Relaxed crystal structures

NbSiO4 (I4/mcm), relaxed in r2SCAN:
{"group": "I4/mcm", "cell": {"a": 4.923, "c": 9.3}, "sites": [["Nb", "4c", 0, 0, 0], ["Si", "4b", 0, 0.5, 0.25], ["O", "16l", 0.1784, 0.6784, 0.1305]]}

NbSiO4 (P21), relaxed in r2SCAN:
{"group": "P2_1", "cell": {"a": 4.933, "b": 4.925, "c": 38.585, "beta": 90.64}, "sites": [["Nb", "2a", 0.7809, 0, 0.2074], ["Nb", "2a", 0.7637, -0.0462, 0.1363], ["Nb", "2a", 0.7517, -0.0516, 0.0555], ["Nb", "2a", 0.2522, 0.4647, 0.167], ["Nb", "2a", 0.2565, 0.4578, 0.0965], ["Nb", "2a", 0.2506, 0.4474, 0.0156], ["Si", "2a", 0.5356, 0.5267, 0.2458], ["Si", "2a", 1.0293, 0.7002, 0.2877], ["Si", "2a", -0.0316, 0.2099, 0.3337], ["Si", "2a", 0.4776, 0.1636, 0.3811], ["Si", "2a", 0.4985, 0.6595, 0.4287], ["Si", "2a", 1.0014, 0.6762, 0.4762], ["O", "2a", 0.0679, 0.2258, 0.205], ["O", "2a", 0.4671, 0.6693, 0.2087], ["O", "2a", 0.0685, 0.2112, 0.1318], ["O", "2a", 0.4991, 0.6586, 0.1317], ["O", "2a", 0.0564, 0.2465, 0.0564], ["O", "2a", 0.4714, 0.6636, 0.0572], ["O", "2a", 0.551, 0.1819, 0.1718], ["O", "2a", 0.9706, 0.7231, 0.1757], ["O", "2a", 0.5634, 0.1596, 0.096], ["O", "2a", 0.9739, 0.7422, 0.0944], ["O", "2a", 0.5508, 0.1897, 0.0209], ["O", "2a", 0.989, 0.7511, 0.0204], ["O", "2a", 0.5945, 0.2115, 0.2452], ["O", "2a", 0.8227, 0.7072, 0.2539], ["O", "2a", 0.3226, 0.6022, 0.2757], ["O", "2a", -0.1052, 0.4945, 0.3151], ["O", "2a", 1.0594, 0.9961, 0.3045], ["O", "2a", 0.7097, 0.0901, 0.3536], ["O", "2a", 0.2106, 0.2688, 0.361], ["O", "2a", 0.5907, 0.3985, 0.4066], ["O", "2a", 0.398, 0.8979, 0.4031], ["O", "2a", 0.7528, 0.7679, 0.4514], ["O", "2a", 0.2529, 0.5714, 0.4535], ["O", "2a", 1.0989, 0.9329, 0.4991]]}

NbSiO4 (P1), relaxed in r2SCAN:
{"group": "P1", "cell": {"a": 5.036, "b": 5.058, "c": 43.378, "alpha": 89.85, "beta": 89.17, "gamma": 118.89}, "sites": [["Nb", "1a", 0, 0, 0.0261], ["Nb", "1a", 0.0338, 0.0375, 0.1357], ["Nb", "1a", 0.0489, 0.0599, 0.2459], ["Nb", "1a", 0.1592, 0.1767, 0.3458], ["Nb", "1a", 0.3657, 0.6663, 0.0821], ["Nb", "1a", 0.6659, 0.3672, 0.0822], ["Nb", "1a", 0.393, 0.7019, 0.1895], ["Nb", "1a", 0.694, 0.4, 0.1895], ["Nb", "1a", 0.478, 0.7791, 0.2936], ["Nb", "1a", 0.7652, 0.4921, 0.2936], ["Nb", "1a", 0.5139, 0.833, 0.4008], ["Nb", "1a", 0.8145, 0.5352, 0.4009], ["O", "1a", 0.3429, 0.0659, 0.0016], ["O", "1a", 0.933, 0.2736, 0.0022], ["O", "1a", 0.7237, 0.657, 0.0032], ["O", "1a", 0.6734, 0.0013, 0.0569], ["O", "1a", 0.0033, 0.6699, 0.0568], ["O", "1a", 0.3165, 0.3143, 0.0551], ["O", "1a", 0.3488, 0.0153, 0.1084], ["O", "1a", 0.0141, 0.3506, 0.1086], ["O", "1a", 0.7096, 0.712, 0.1104], ["O", "1a", 0.7147, 0.0518, 0.1632], ["O", "1a", 0.0456, 0.7206, 0.1632], ["O", "1a", 0.3608, 0.3667, 0.1602], ["O", "1a", 0.3886, 0.0696, 0.2138], ["O", "1a", 0.0613, 0.3977, 0.2138], ["O", "1a", 0.7371, 0.7455, 0.2174], ["O", "1a", 0.7547, 0.1453, 0.2672], ["O", "1a", 0.1332, 0.7675, 0.2671], ["O", "1a", 0.3729, 0.3856, 0.2688], ["O", "1a", 0.464, 0.133, 0.3214], ["O", "1a", 0.1168, 0.4791, 0.3214], ["O", "1a", 0.8313, 0.8465, 0.3218], ["O", "1a", 0.8284, 0.1704, 0.3761], ["O", "1a", 0.1513, 0.8476, 0.3759], ["O", "1a", 0.4716, 0.4905, 0.3727], ["O", "1a", 0.4722, 0.1842, 0.428], ["O", "1a", 0.1623, 0.4925, 0.4282], ["O", "1a", 0.8639, 0.8856, 0.431], ["Si", "1a", 0.169, 0.191, 0.4416], ["O", "1a", 0.1856, 0.2029, 0.4785], ["Si", "1a", 0.0926, 0.2065, 0.514], ["Si", "1a", 0.4188, 0.865, 0.5376], ["O", "1a", 0.1745, 0.5439, 0.5239], ["O", "1a", 0.7325, 0.9888, 0.5182], ["O", "1a", 0.2816, 1.0941, 0.5351], ["O", "1a", 0.4834, 0.8312, 0.5733], ["Si", "1a", 0.3882, 0.8319, 0.6089], ["Si", "1a", 0.7153, 0.4905, 0.6325], ["O", "1a", 0.4691, 0.1679, 0.6193], ["O", "1a", 1.0276, 0.613, 0.6128], ["O", "1a", 0.5773, 0.7187, 0.6298], ["O", "1a", 0.7838, 0.4614, 0.6681], ["Si", "1a", 0.6883, 0.4617, 0.7038], ["Si", "1a", 0.0154, 0.1204, 0.7273], ["O", "1a", 0.7693, 0.7976, 0.7141], ["O", "1a", 0.3276, 0.2429, 0.7076], ["O", "1a", 0.8772, 0.3483, 0.7246], ["O", "1a", 0.0844, 0.0915, 0.7629], ["Si", "1a", -0.0111, 0.092, 0.7986], ["Si", "1a", 0.316, 0.7506, 0.8222], ["O", "1a", 0.0699, 0.4278, 0.809], ["O", "1a", 0.6282, 0.8734, 0.8025], ["O", "1a", 0.1776, 0.9784, 0.8195], ["O", "1a", 0.385, 0.7216, 0.8578], ["Si", "1a", 0.2907, 0.7222, 0.8934], ["Si", "1a", 0.6172, 0.3805, 0.917], ["O", "1a", 0.371, 0.0581, 0.9038], ["O", "1a", 0.9302, 0.503, 0.8975], ["O", "1a", 0.4808, 0.6097, 0.9142], ["O", "1a", 0.6827, 0.3488, 0.9526], ["Si", "1a", 0.6675, 0.3372, 0.9895]]}

NbSiO4 (P1), relaxed in r2SCAN:
{"group": "P1", "cell": {"a": 5.597, "b": 4.884, "c": 32.649, "alpha": 95.89, "beta": 88.21, "gamma": 90.97}, "sites": [["Nb", "1a", 0.015, 0.999, 0.997], ["Nb", "1a", 0.557, 0.5547, 0.9849], ["Nb", "1a", 0.3389, 1.0669, 0.9151], ["Nb", "1a", 0.8307, 0.5282, 0.9212], ["Nb", "1a", 0.663, 0.9432, 0.833], ["Nb", "1a", 0.1603, 0.4912, 0.8327], ["Nb", "1a", 0.9019, 0.9449, 0.7596], ["Nb", "1a", 0.4022, 0.398, 0.7607], ["Nb", "1a", 0.2452, 0.8311, 0.6772], ["Nb", "1a", 0.7493, 0.3778, 0.6736], ["Nb", "1a", 0.4769, 0.8128, 0.6052], ["Nb", "1a", 0.9993, 0.2753, 0.6002], ["Si", "1a", 0.5956, 0.8755, 0.0756], ["Si", "1a", 0.2533, 0.3583, 0.0815], ["Si", "1a", 0.9248, 0.104, 0.1444], ["Si", "1a", 0.5763, 0.4285, 0.2084], ["Si", "1a", 0.2441, 0.9248, 0.2116], ["Si", "1a", 0.9241, 0.6592, 0.2776], ["Si", "1a", 0.5556, 0.8948, 0.3453], ["Si", "1a", 0.2216, 0.3859, 0.3414], ["Si", "1a", 0.8903, 0.1992, 0.4101], ["Si", "1a", 0.5326, 0.4383, 0.4774], ["Si", "1a", 0.2107, 0.9173, 0.4669], ["Si", "1a", 0.8789, 0.7174, 0.5361], ["O", "1a", 0.2564, 0.7679, 0.0047], ["O", "1a", 0.7346, 0.796, 0.0303], ["O", "1a", 0.8412, 0.2874, 0.9704], ["O", "1a", 0.3289, 0.2359, 0.9716], ["O", "1a", 0.5329, 0.7583, 0.9348], ["O", "1a", 1.057, 0.8393, 0.9337], ["O", "1a", 0.1401, 0.3203, 0.8913], ["O", "1a", 0.6367, 0.2001, 0.8897], ["O", "1a", 0.8375, 0.6858, 0.8602], ["O", "1a", 0.3385, 0.7992, 0.8603], ["O", "1a", 0.4325, 0.2343, 0.8163], ["O", "1a", 0.9332, 0.1834, 0.816], ["O", "1a", 0.1314, 0.656, 0.7769], ["O", "1a", 0.6351, 0.7025, 0.7769], ["O", "1a", 0.7255, 0.1999, 0.7321], ["O", "1a", 0.2254, 0.0943, 0.7329], ["O", "1a", 0.4269, 0.5716, 0.7034], ["O", "1a", 0.9184, 0.6795, 0.7026], ["O", "1a", 1.0133, 0.109, 0.6569], ["O", "1a", 0.5195, 0.0639, 0.6583], ["O", "1a", 0.6997, 0.4901, 0.6135], ["O", "1a", 0.2122, 0.5685, 0.6249], ["O", "1a", 0.2836, 0.0276, 0.5782], ["O", "1a", 0.8027, -0.0543, 0.5751], ["O", "1a", 1.0369, 0.4736, 0.5495], ["O", "1a", 0.0647, 0.2699, 0.0463], ["O", "1a", 0.374, 0.6678, 0.0842], ["O", "1a", 0.4939, 0.1776, 0.0728], ["O", "1a", 0.7967, 0.8899, 0.1101], ["O", "1a", 0.1248, 0.3027, 0.1251], ["O", "1a", 0.0564, 0.9196, 0.1749], ["O", "1a", 0.7217, 0.296, 0.1681], ["O", "1a", 0.3585, 0.229, 0.2206], ["O", "1a", 0.4614, 0.7154, 0.1988], ["O", "1a", 0.7541, 0.4721, 0.2466], ["O", "1a", 0.1014, 0.8468, 0.2522], ["O", "1a", 0.0837, 0.4603, 0.3016], ["O", "1a", 0.7598, 0.8581, 0.3091], ["O", "1a", 0.4356, 0.6023, 0.3532], ["O", "1a", 0.3451, 0.0884, 0.3323], ["O", "1a", 0.6774, 0.0217, 0.3874], ["O", "1a", 1.0253, 0.3886, 0.3788], ["O", "1a", 0.0873, -0.0009, 0.4259], ["O", "1a", 0.7717, 0.3912, 0.4484], ["O", "1a", 0.4033, 0.1487, 0.4835], ["O", "1a", 0.3493, 0.6301, 0.4564], ["O", "1a", 0.6166, 0.5915, 0.5215], ["O", "1a", 1.0005, 0.8834, 0.5008]]}

NbSiO4 (P1), relaxed in r2SCAN:
{"group": "P1", "cell": {"a": 5.061, "b": 5.089, "c": 44.713, "alpha": 90.59, "beta": 90.1, "gamma": 119.82}, "sites": [["Nb", "1a", 0, 0, 0.0227], ["Nb", "1a", 0.3418, 0.0103, 0.0845], ["Nb", "1a", 1.0029, 0.3416, 0.0845], ["Nb", "1a", 0.6714, 0.6714, 0.0844], ["Nb", "1a", 0.3433, 0.6832, 0.1504], ["Nb", "1a", 0.6796, 0.3544, 0.1974], ["Nb", "1a", 0.0158, 0.0247, 0.2438], ["Nb", "1a", 0.6871, 0.0365, 0.3057], ["Nb", "1a", 1.0187, 0.6967, 0.3056], ["Nb", "1a", 0.3581, 0.368, 0.3057], ["Nb", "1a", 0.3612, 0.7103, 0.3726], ["Nb", "1a", 0.6965, 0.3813, 0.4202], ["O", "1a", 0.343, 0.0649, 0.0003], ["O", "1a", 0.9331, 0.2765, 0.0007], ["O", "1a", 0.7199, 0.6539, 0.0006], ["O", "1a", 0.6844, 0.9998, 0.055], ["O", "1a", 0.0079, 0.6908, 0.0549], ["O", "1a", 0.317, 0.3214, 0.0549], ["O", "1a", 0.6582, 0.992, 0.113], ["O", "1a", 0.0264, 0.6806, 0.113], ["O", "1a", 0.3389, 0.3616, 0.113], ["O", "1a", 0.3884, 0.0226, 0.1692], ["O", "1a", 1.0075, 0.3914, 0.1692], ["O", "1a", 0.6389, 0.6405, 0.1693], ["O", "1a", 0.7252, 0.0674, 0.2216], ["O", "1a", 0.9716, 0.6897, 0.2218], ["O", "1a", 0.348, 0.3127, 0.2218], ["O", "1a", 0.3349, 1.027, 0.2763], ["O", "1a", 0.0214, 0.3479, 0.2763], ["O", "1a", 0.7002, 0.7149, 0.2763], ["O", "1a", 0.3537, 1.0192, 0.3339], ["O", "1a", 0.0411, 0.3862, 0.3338], ["O", "1a", 0.6751, 0.7066, 0.3338], ["O", "1a", 0.6543, 0.0507, 0.3908], ["O", "1a", 1.0219, 0.6635, 0.3909], ["O", "1a", 0.4094, 0.4198, 0.3907], ["O", "1a", 0.3543, 0.1046, 0.4428], ["O", "1a", 0.9753, 0.3172, 0.4433], ["O", "1a", 0.7621, 0.7263, 0.4431], ["Si", "1a", 0.0315, 0.0501, 0.4552], ["O", "1a", 0.0416, 0.0538, 0.4912], ["Si", "1a", -0.0482, 0.0487, 0.5256], ["Si", "1a", 0.284, 0.7148, 0.5485], ["O", "1a", 0.0315, 0.3814, 0.5372], ["O", "1a", 0.5902, 0.8264, 0.5294], ["O", "1a", 0.1443, 0.9375, 0.5455], ["O", "1a", 0.3674, 0.7081, 0.5833], ["Si", "1a", 0.2772, 0.7025, 0.6177], ["Si", "1a", 0.6095, 0.3685, 0.6406], ["O", "1a", 0.3564, 0.0346, 0.6296], ["O", "1a", 0.9154, 0.4791, 0.6215], ["O", "1a", 0.4707, 0.5916, 0.6375], ["O", "1a", 0.6937, 0.3636, 0.6755], ["Si", "1a", 0.6036, 0.3582, 0.71], ["Si", "1a", -0.0641, 0.0241, 0.7328], ["O", "1a", 0.6828, 0.6903, 0.7218], ["O", "1a", 0.2419, 0.1348, 0.7138], ["O", "1a", 0.7972, 0.2474, 0.7297], ["O", "1a", 0.0198, 0.0191, 0.7677], ["Si", "1a", -0.0703, 0.0139, 0.8022], ["Si", "1a", 0.2619, 0.6798, 0.8251], ["O", "1a", 0.0089, 0.346, 0.814], ["O", "1a", 0.568, 0.7905, 0.806], ["O", "1a", 0.1233, 0.9032, 0.822], ["O", "1a", 0.3456, 0.6744, 0.8599], ["Si", "1a", 0.2549, 0.6666, 0.8944], ["Si", "1a", 0.5873, 0.3325, 0.9173], ["O", "1a", 0.334, -0.002, 0.9065], ["O", "1a", 0.8929, 0.4429, 0.8981], ["O", "1a", 0.4485, 0.5552, 0.914], ["O", "1a", 0.671, 0.3282, 0.9521], ["Si", "1a", 0.6651, 0.3311, 0.9877]]}

NbSiO4 (P1), relaxed in r2SCAN:
{"group": "P1", "cell": {"a": 5.052, "b": 5.072, "c": 43.847, "alpha": 90.55, "beta": 90.1, "gamma": 118.33}, "sites": [["Nb", "1a", 0, 0, 0.0259], ["Nb", "1a", 0.3915, 0.6826, 0.0825], ["Nb", "1a", 0.6837, 0.388, 0.0776], ["Nb", "1a", 0.7455, 0.3441, 0.1446], ["Nb", "1a", 1.0383, 0.0483, 0.1394], ["Nb", "1a", 0.371, 0.678, 0.196], ["Nb", "1a", 0.7162, 0.3386, 0.2431], ["Nb", "1a", 0.3863, 0.7271, 0.2999], ["Nb", "1a", 0.0925, 1.0224, 0.2946], ["Nb", "1a", 1.0408, 0.0831, 0.3615], ["Nb", "1a", 0.747, 0.3771, 0.3567], ["Nb", "1a", 0.3644, 0.708, 0.4133], ["O", "1a", 0.3368, 0.0634, 0.0016], ["O", "1a", 0.9207, 0.2622, 0.0019], ["O", "1a", 0.7194, 0.6484, 0.0042], ["O", "1a", 0.6875, 1.0113, 0.0566], ["O", "1a", 0.0344, 0.6983, 0.0571], ["O", "1a", 0.3145, 0.3239, 0.0544], ["O", "1a", 0.4219, 0.0708, 0.1111], ["O", "1a", 1.035, 0.3728, 0.1092], ["O", "1a", 0.7234, 0.6876, 0.1128], ["O", "1a", 0.69, 0.9784, 0.1677], ["O", "1a", 0.0621, 0.6965, 0.1648], ["O", "1a", 0.3699, 0.3442, 0.165], ["O", "1a", 0.4058, -0.0019, 0.2204], ["O", "1a", 0.0309, 0.3712, 0.2182], ["O", "1a", 0.6522, 0.6158, 0.2195], ["O", "1a", 0.7154, 0.02, 0.2736], ["O", "1a", 1.032, 0.6551, 0.2714], ["O", "1a", 0.4046, 0.3672, 0.2746], ["O", "1a", 0.391, 0.0613, 0.3298], ["O", "1a", 0.0742, 0.3735, 0.3262], ["O", "1a", 0.7711, 0.7572, 0.3283], ["O", "1a", 0.676, 1.0256, 0.3847], ["O", "1a", 0.0488, 0.7126, 0.3826], ["O", "1a", 0.3937, 0.3982, 0.3822], ["O", "1a", 0.0874, 0.3621, 0.4351], ["O", "1a", 0.2895, 0.9765, 0.4373], ["O", "1a", 0.7055, 0.7775, 0.4374], ["Si", "1a", 0.0252, 0.0451, 0.4495], ["O", "1a", 0.0341, 0.0619, 0.486], ["Si", "1a", -0.0479, 0.0829, 0.521], ["Si", "1a", 0.2853, 0.7473, 0.5441], ["O", "1a", 0.0487, 0.4254, 0.5301], ["O", "1a", 0.5945, 0.8805, 0.5252], ["O", "1a", 0.136, 0.9666, 0.5423], ["O", "1a", 0.358, 0.7165, 0.5793], ["Si", "1a", 0.2749, 0.7349, 0.6145], ["Si", "1a", 0.6086, 0.3991, 0.6376], ["O", "1a", 0.3699, 0.0761, 0.624], ["O", "1a", 0.9171, 0.5297, 0.6186], ["O", "1a", 0.4604, 0.619, 0.6355], ["O", "1a", 0.6836, 0.3722, 0.6728], ["Si", "1a", 0.6005, 0.3907, 0.708], ["Si", "1a", -0.0658, 0.0549, 0.7311], ["O", "1a", 0.6956, 0.732, 0.7175], ["O", "1a", 0.2426, 0.1858, 0.7121], ["O", "1a", 0.7859, 0.2747, 0.729], ["O", "1a", 0.0093, 0.0279, 0.7664], ["Si", "1a", -0.0736, 0.0465, 0.8015], ["Si", "1a", 0.26, 0.7107, 0.8247], ["O", "1a", 0.0214, 0.3878, 0.811], ["O", "1a", 0.5685, 0.8415, 0.8056], ["O", "1a", 0.1118, 0.9306, 0.8226], ["O", "1a", 0.335, 0.6836, 0.8599], ["Si", "1a", 0.2515, 0.7025, 0.895], ["Si", "1a", 0.585, 0.3669, 0.9181], ["O", "1a", 0.3469, 0.044, 0.9045], ["O", "1a", 0.8934, 0.499, 0.899], ["O", "1a", 0.4361, 0.586, 0.9161], ["O", "1a", 0.6599, 0.3382, 0.9532], ["Si", "1a", 0.6553, 0.3285, 0.9897]]}

NbO2 (P21), no spin, relaxed in r2SCAN:
{"group": "P2_1", "cell": {"a": 5.09, "b": 38.05, "c": 5.088, "beta": 119.71}, "sites": [["Nb", "2a", -0.0532, 0.0294, -0.0563], ["Nb", "2a", 0.3038, 0.0948, 0.6084], ["Nb", "2a", 0.6043, 0.095, 0.3065], ["Nb", "2a", -0.0343, 0.1564, -0.0296], ["Nb", "2a", 0.3626, 0.2171, 0.6535], ["Nb", "2a", 0.6486, 0.2171, 0.3674], ["Nb", "2a", 0.0858, 0.27, 0.0906], ["Nb", "2a", 0.4121, 0.3439, 0.0834], ["Nb", "2a", 1.0715, 0.3438, 0.414], ["Nb", "2a", 0.7421, 0.3441, 0.7465], ["Nb", "2a", 0.3901, 0.4196, 0.7332], ["Nb", "2a", 0.7188, 0.4744, 0.4092], ["O", "2a", -0.0295, 0.0038, 0.2627], ["O", "2a", 0.5886, 0.0061, 0.6403], ["O", "2a", 0.2118, 0.0037, 0.8819], ["O", "2a", 0.5957, 0.0675, -0.0613], ["O", "2a", -0.0677, 0.0674, 0.6023], ["O", "2a", 0.2533, 0.0646, 0.2569], ["O", "2a", 0.2845, 0.1248, -0.0362], ["O", "2a", -0.0409, 0.1247, 0.2895], ["O", "2a", 0.6295, 0.1293, 0.6341], ["O", "2a", 0.6624, 0.1864, 0.0051], ["O", "2a", 0.0003, 0.1864, 0.6673], ["O", "2a", 0.2894, 0.1857, 0.2944], ["O", "2a", 0.3769, 0.2477, 0.0025], ["O", "2a", -0.0024, 0.2477, 0.3818], ["O", "2a", 0.7585, 0.2459, 0.7632], ["O", "2a", 0.7603, 0.31, 1.0786], ["O", "2a", 0.0759, 0.3101, 0.7683], ["O", "2a", 0.3908, 0.309, 0.3981], ["O", "2a", 0.7254, 0.3776, 1.0623], ["O", "2a", 0.0959, 0.3781, 0.7509], ["O", "2a", 0.4055, 0.3778, 0.4318], ["O", "2a", 0.4477, 0.4432, 0.075], ["O", "2a", 1.0668, 0.4431, 0.4481], ["O", "2a", 0.6929, 0.4427, 0.6929]]}

NbO2 (P-421m), no spin, relaxed in r2SCAN:
{"group": "P-42_1m", "cell": {"a": 4.866, "c": 5.946}, "sites": [["Nb", "2c", 0, 0.5, 0.0904], ["Nb", "2c", 0, 0.5, 0.6273], ["O", "4e", 0.2076, 0.7076, 0.3676], ["O", "4e", 0.2218, 0.7218, 0.8536]]}

NbSiO4 (C2), relaxed in r2SCAN:
{"group": "C2", "cell": {"a": 63.59, "b": 4.878, "c": 5.709, "beta": 91}, "sites": [["Nb", "4c", 0.2316, 0.426, 0.3572], ["Nb", "4c", 0.2315, 0.8828, 0.8611], ["Nb", "4c", 0.1894, 0.3796, 0.6786], ["Nb", "4c", 0.188, 0.9239, 0.1815], ["Nb", "4c", 0.1529, 0.4079, 0.889], ["Nb", "4c", 0.1507, 0.8786, 0.4129], ["Si", "4c", 0.1184, 0.3678, 0.2693], ["Si", "4c", 0.0889, 0.1278, 0.9029], ["Si", "4c", 0.0842, 0.6245, 0.5832], ["Si", "4c", 0.054, 0.9387, 0.2521], ["Si", "4c", 0.023, 0.6429, 0.8902], ["Si", "4c", 0.0229, 0.1596, 0.5822], ["O", "4c", 0.24, 0.1294, 0.5957], ["O", "4c", 0.2402, 0.173, 0.0988], ["O", "4c", 0.2173, 0.7011, 0.1727], ["O", "4c", 0.2181, 0.6037, 0.6713], ["O", "4c", 0.2028, 0.1007, 0.8702], ["O", "4c", 0.2021, 0.2005, 0.3625], ["O", "4c", 0.1795, 0.6651, 0.4379], ["O", "4c", 0.1798, 0.6218, 0.9454], ["O", "4c", 0.1575, 0.0796, 0.117], ["O", "4c", 0.1629, 0.1468, 0.6359], ["O", "4c", 0.1392, 0.6373, 0.6838], ["O", "4c", 0.1385, 0.5669, 0.2049], ["O", "4c", 0.1249, 0.1109, 0.4294], ["O", "4c", 0.111, 0.2525, 0.0091], ["O", "4c", 0.1005, 0.5605, 0.377], ["O", "4c", 0.0933, 0.8395, 0.7755], ["O", "4c", 0.0789, 0.3416, 0.7166], ["O", "4c", 0.0633, 0.7483, 0.4609], ["O", "4c", 0.0729, 0.0874, 0.1173], ["O", "4c", 0.0403, 0.7514, 0.0754], ["O", "4c", 0.0389, 0.1688, 0.3663], ["O", "4c", 0.0309, 0.3487, 0.7974], ["O", "4c", 0.0209, 0.8477, 0.6697], ["O", "2a", 0, 0.612, 0], ["O", "2b", 0, 0.2712, 0.5]]}

NbSiO4 (C2), relaxed in r2SCAN+rVV10:
{"group": "C2", "cell": {"a": 63.217, "b": 4.86, "c": 5.685, "beta": 91.02}, "sites": [["Nb", "4c", 0.2314, 0.428, 0.3582], ["Nb", "4c", 0.2315, 0.8835, 0.8622], ["Nb", "4c", 0.189, 0.3805, 0.6788], ["Nb", "4c", 0.1877, 0.926, 0.1807], ["Nb", "4c", 0.1523, 0.4073, 0.8892], ["Nb", "4c", 0.1501, 0.8773, 0.4149], ["Si", "4c", 0.118, 0.3653, 0.2672], ["Si", "4c", 0.0892, 0.1197, 0.9004], ["Si", "4c", 0.0839, 0.6174, 0.5815], ["Si", "4c", 0.0541, 0.9398, 0.2522], ["Si", "4c", 0.023, 0.6424, 0.8883], ["Si", "4c", 0.0229, 0.1602, 0.5808], ["O", "4c", 0.2399, 0.1317, 0.5965], ["O", "4c", 0.24, 0.1729, 0.1002], ["O", "4c", 0.217, 0.7028, 0.1725], ["O", "4c", 0.2178, 0.6044, 0.6717], ["O", "4c", 0.2026, 0.101, 0.8706], ["O", "4c", 0.2019, 0.2025, 0.3627], ["O", "4c", 0.1792, 0.666, 0.4378], ["O", "4c", 0.1793, 0.624, 0.9453], ["O", "4c", 0.1569, 0.0799, 0.1179], ["O", "4c", 0.1625, 0.1455, 0.6359], ["O", "4c", 0.1383, 0.6369, 0.6834], ["O", "4c", 0.1382, 0.5658, 0.2054], ["O", "4c", 0.124, 0.1094, 0.4323], ["O", "4c", 0.1114, 0.2478, 0.0031], ["O", "4c", 0.0998, 0.5611, 0.368], ["O", "4c", 0.0933, 0.8257, 0.7795], ["O", "4c", 0.0789, 0.3283, 0.7092], ["O", "4c", 0.0628, 0.7478, 0.4651], ["O", "4c", 0.0735, 0.0872, 0.1205], ["O", "4c", 0.0406, 0.7533, 0.0715], ["O", "4c", 0.0389, 0.1728, 0.3629], ["O", "4c", 0.0312, 0.3462, 0.7985], ["O", "4c", 0.0208, 0.8459, 0.6653], ["O", "2a", 0, 0.6115, 0], ["O", "2b", 0, 0.2766, 0.5]]}

NbSiO4 (P1), relaxed in r2SCAN+rVV10:
{"group": "P1", "cell": {"a": 5.038, "b": 5.072, "c": 43.66, "alpha": 90.18, "beta": 89.53, "gamma": 119.58}, "sites": [["Nb", "1a", 0, 0, 0.0256], ["Nb", "1a", 0.3684, 0.6677, 0.0813], ["Nb", "1a", 0.6703, 0.368, 0.0813], ["Nb", "1a", 0.0327, 0.0325, 0.1356], ["Nb", "1a", 0.4307, 0.7202, 0.1877], ["Nb", "1a", 0.7174, 0.434, 0.1877], ["Nb", "1a", 0.1519, 0.1576, 0.2343], ["Nb", "1a", 0.4737, 0.1489, 0.2975], ["Nb", "1a", 0.1332, 0.4807, 0.2974], ["Nb", "1a", 0.8026, 0.8098, 0.2977], ["Nb", "1a", 0.4618, 0.8141, 0.3658], ["Nb", "1a", 0.7931, 0.4799, 0.4142], ["O", "1a", 0.3398, 0.0579, 0.0014], ["O", "1a", 0.934, 0.273, 0.0022], ["O", "1a", 0.7194, 0.6511, 0.0033], ["O", "1a", 0.6789, 0.0037, 0.0565], ["O", "1a", 0.0083, 0.6727, 0.0563], ["O", "1a", 0.3245, 0.3194, 0.054], ["O", "1a", 0.3576, 0.0272, 0.1067], ["O", "1a", 0.0301, 0.3558, 0.1068], ["O", "1a", 0.7049, 0.7039, 0.1103], ["O", "1a", 0.7309, 0.0771, 0.1604], ["O", "1a", 0.0762, 0.7334, 0.1604], ["O", "1a", 0.3596, 0.3617, 0.1598], ["O", "1a", 0.4463, 0.0701, 0.2141], ["O", "1a", 0.0652, 0.4505, 0.2143], ["O", "1a", 0.8263, 0.8302, 0.2124], ["O", "1a", 0.8216, 0.1438, 0.2678], ["O", "1a", 0.1399, 0.8323, 0.2677], ["O", "1a", 0.4585, 0.4675, 0.2668], ["O", "1a", 0.7866, 0.1289, 0.3264], ["O", "1a", 0.1512, 0.8156, 0.3264], ["O", "1a", 0.4654, 0.4935, 0.3261], ["O", "1a", 0.5044, 0.1522, 0.3842], ["O", "1a", 0.1219, 0.5162, 0.3841], ["O", "1a", 0.758, 0.7679, 0.384], ["O", "1a", 0.0727, 0.8214, 0.4374], ["O", "1a", 0.8505, 0.1957, 0.4375], ["O", "1a", 0.4448, 0.4153, 0.4373], ["Si", "1a", 0.1227, 0.1435, 0.4499], ["O", "1a", 0.1277, 0.1436, 0.4867], ["Si", "1a", 0.0207, 0.1385, 0.5214], ["Si", "1a", 0.3492, 0.8017, 0.5444], ["O", "1a", 0.0965, 0.472, 0.5325], ["O", "1a", 0.6559, 0.9194, 0.5241], ["O", "1a", 0.2053, 0.024, 0.5428], ["O", "1a", 0.4355, 0.7843, 0.5796], ["Si", "1a", 0.3307, 0.7753, 0.6147], ["Si", "1a", 0.6597, 0.4377, 0.6377], ["O", "1a", 0.4047, 0.1069, 0.6263], ["O", "1a", 0.9664, 0.5518, 0.6175], ["O", "1a", 0.5194, 0.6624, 0.6355], ["O", "1a", 0.7461, 0.4243, 0.6731], ["Si", "1a", 0.6412, 0.4154, 0.7081], ["Si", "1a", 0.9702, 0.0778, 0.7311], ["O", "1a", 0.7153, 0.7471, 0.7196], ["O", "1a", 0.2768, 0.1922, 0.7109], ["O", "1a", 0.8295, 0.3024, 0.729], ["O", "1a", 0.0567, 0.0641, 0.7665], ["Si", "1a", 0.9519, 0.0552, 0.8015], ["Si", "1a", 0.281, 0.7175, 0.8245], ["O", "1a", 0.026, 0.3869, 0.813], ["O", "1a", 0.5876, 0.8318, 0.8043], ["O", "1a", 0.1405, 0.9423, 0.8224], ["O", "1a", 0.3676, 0.7039, 0.8599], ["Si", "1a", 0.2597, 0.6914, 0.8948], ["Si", "1a", 0.5896, 0.3543, 0.9178], ["O", "1a", 0.3343, 0.0222, 0.9068], ["O", "1a", 0.8945, 0.4697, 0.8972], ["O", "1a", 0.446, 0.5761, 0.9157], ["O", "1a", 0.6815, 0.3435, 0.9529], ["Si", "1a", 0.6655, 0.3317, 0.9894]]}
